Relaxed surfaces of BaBiBS4 (P-1)

Miller indices refer to the conventional cell with roughly a = 8.2 Å, b = 6.3 Å, c = 7.7 Å, alpha = 90.0°, beta = 100.5°, gamma = 67.6°. A slab's termination, or an adsorbate's site, needn't be the most stable one. Unless it was free, the lattice is the bulk crystal's, which may come from another functional.

A (100) slab (4 B, 4 Ba, 4 Bi and 16 S atoms), relaxed in r2SCAN:
28
Lattice="6.2856 0 0 -0.0322 7.6681 0 0 0 29.5806" pbc="T T F"
S -0.017 6.369 7.806
Bi 3.132 5.775 8.15
B -0.013 4.895 8.823
S 1.512 4.048 9.332
S 4.749 4.05 9.339
S 3.125 7.518 9.932
Ba 0.004 0.886 10.136
Ba 3.15 5.199 12.104
S 0.012 6.272 12.516
S 1.664 2.232 12.676
S 4.784 2.223 12.769
B 3.217 1.476 13.232
Bi 0.238 0.507 14.146
S 3.11 0.008 14.263
S 3.28 4.723 15.318
Bi 6.152 4.224 15.434
B 3.173 3.255 16.348
S 1.605 2.508 16.812
S 4.726 2.499 16.905
S 0.06 6.127 17.065
Ba 3.208 7.2 17.477
Ba 0.1 3.845 19.445
S 3.232 4.881 19.648
S 1.641 0.681 20.241
S 4.878 0.683 20.249
B 0.085 7.504 20.758
Bi 3.225 6.624 21.431
S 0.089 6.03 21.775

A (001) slab (4 B, 4 Ba, 4 Bi and 16 S atoms), relaxed in r2SCAN:
28
Lattice="6.2856 0 0 3.0746 7.5539 0 0 0 29.7956" pbc="T T F"
S 4.623 6.093 7.981
S 7.825 6.097 7.984
B 3.082 6.853 8.543
Bi 3.141 0.269 9.155
S 6.3 0.769 9.588
Ba 6.237 4.005 9.915
S 3.101 3.875 10.83
S 6.222 6.819 11.472
S 6.204 2.258 12.526
Ba 3.073 6.636 12.515
Bi 3.167 2.567 12.968
B 6.252 3.574 13.75
S 7.812 4.231 14.368
S 4.7 4.267 14.368
S 1.488 0.205 15.428
S 4.663 0.241 15.428
B 6.223 0.899 16.046
Bi 3.021 1.905 16.828
S 6.271 2.215 17.269
Ba 6.19 5.39 17.281
S 3.042 5.208 18.324
S 3.088 0.598 18.965
Ba 6.237 0.468 19.88
S 6.174 3.703 20.207
Bi 3.048 4.203 20.641
B 6.182 5.173 21.252
S 4.641 5.933 21.815
S 7.724 5.929 21.811

A (101) slab (6 B, 6 Ba, 6 Bi and 24 S atoms), relaxed in r2SCAN:
42
Lattice="6.2856 0 0 3.0424 11.7636 0 0 0 31.8019" pbc="T T F"
S 1.544 2.122 8.137
S 4.768 2.125 8.138
B 6.299 3.099 8.208
Bi 3.152 4.191 8.17
S 6.301 4.894 8.233
S 3.147 4.528 10.667
Ba 3.161 1.445 10.868
Ba 6.285 5.028 11.375
S 6.312 1.789 11.764
Bi 3.099 9.874 12.7
S 6.241 10.487 12.739
S 4.7 7.747 12.773
S 7.781 7.752 12.783
B 6.239 8.694 12.775
S 3.102 1.65 14.054
Bi 6.43 2.153 14.238
B 3.178 3.439 14.205
S 4.74 4.326 14.294
S 1.628 4.374 14.265
S 3.105 10.344 15.157
Ba 3.125 7.079 15.715
Ba 6.243 10.936 16.087
S 6.262 7.671 16.645
S 1.585 1.925 17.508
S 4.697 1.877 17.537
B 3.148 2.812 17.597
Bi 6.18 4.098 17.564
S 3.223 4.601 17.748
B 3.128 9.321 19.027
S 4.668 10.268 19.029
S 7.872 10.263 19.019
S 3.126 7.528 19.063
Bi 6.268 8.141 19.102
S 6.298 4.462 20.038
Ba 6.326 1.223 20.427
Ba 3.164 4.806 20.934
S 3.178 1.723 21.135
S 6.31 1.357 23.569
Bi 3.173 2.06 23.632
B 6.311 3.152 23.594
S 1.557 4.126 23.664
S 4.781 4.129 23.665

A (201) slab (8 B, 8 Ba, 8 Bi and 32 S atoms), relaxed in r2SCAN with the first 30 atoms held:
56
Lattice="6.2856 0 0 3.0102 18.3658 0 0 0 31.621" pbc="T T F"
S 6.309 3.732 12.161
S 3.091 12.984 13.273
S 1.633 6.926 13.848
S 4.746 6.884 13.902
B 3.182 6.006 14.044
Ba 6.233 13.803 14.011
Bi 6.191 0.586 14.087
S 3.266 1.121 14.142
S 3.091 4.245 14.385
Bi 6.452 4.78 14.44
Ba 3.134 9.929 14.517
B 6.186 17.726 14.484
S 4.621 16.848 14.625
S 7.735 16.806 14.679
S 6.277 10.748 15.255
S 6.334 1.634 16.366
S 7.886 13.942 16.942
S 4.714 13.9 16.996
Ba 3.191 2.454 17.104
B 3.15 13.022 17.137
Bi 6.158 7.603 17.181
S 3.234 8.137 17.236
S 3.059 11.262 17.479
Bi 6.42 11.796 17.534
B 3.143 6.377 17.577
Ba 3.102 16.945 17.61
S 1.579 5.498 17.719
S 4.693 5.456 17.773
S 6.244 17.764 18.349
S 6.302 8.651 19.46
S 6.294 5.833 7.969
Bi 3.147 5.139 8.087
B 6.294 4.093 8.412
S 1.54 3.129 8.583
S 4.763 3.132 8.594
S 3.142 6.113 10.41
Ba 6.278 6.883 10.934
Bi 3.113 11.988 11.005
S 6.237 12.685 10.977
Ba 3.149 3.188 11.403
B 6.248 10.942 11.375
S 4.725 9.96 11.54
S 7.772 9.963 11.529
S 1.6 2.423 20.081
S 4.839 2.419 20.092
B 6.363 1.441 20.246
Ba 3.176 9.195 20.218
Bi 3.212 0.395 20.616
S 3.098 18.063 20.644
Ba 6.333 5.499 20.687
S 3.183 6.269 21.211
S 1.562 9.25 23.027
S 4.785 9.253 23.038
B 6.317 8.29 23.209
Bi 3.178 7.244 23.534
S 6.316 6.549 23.652
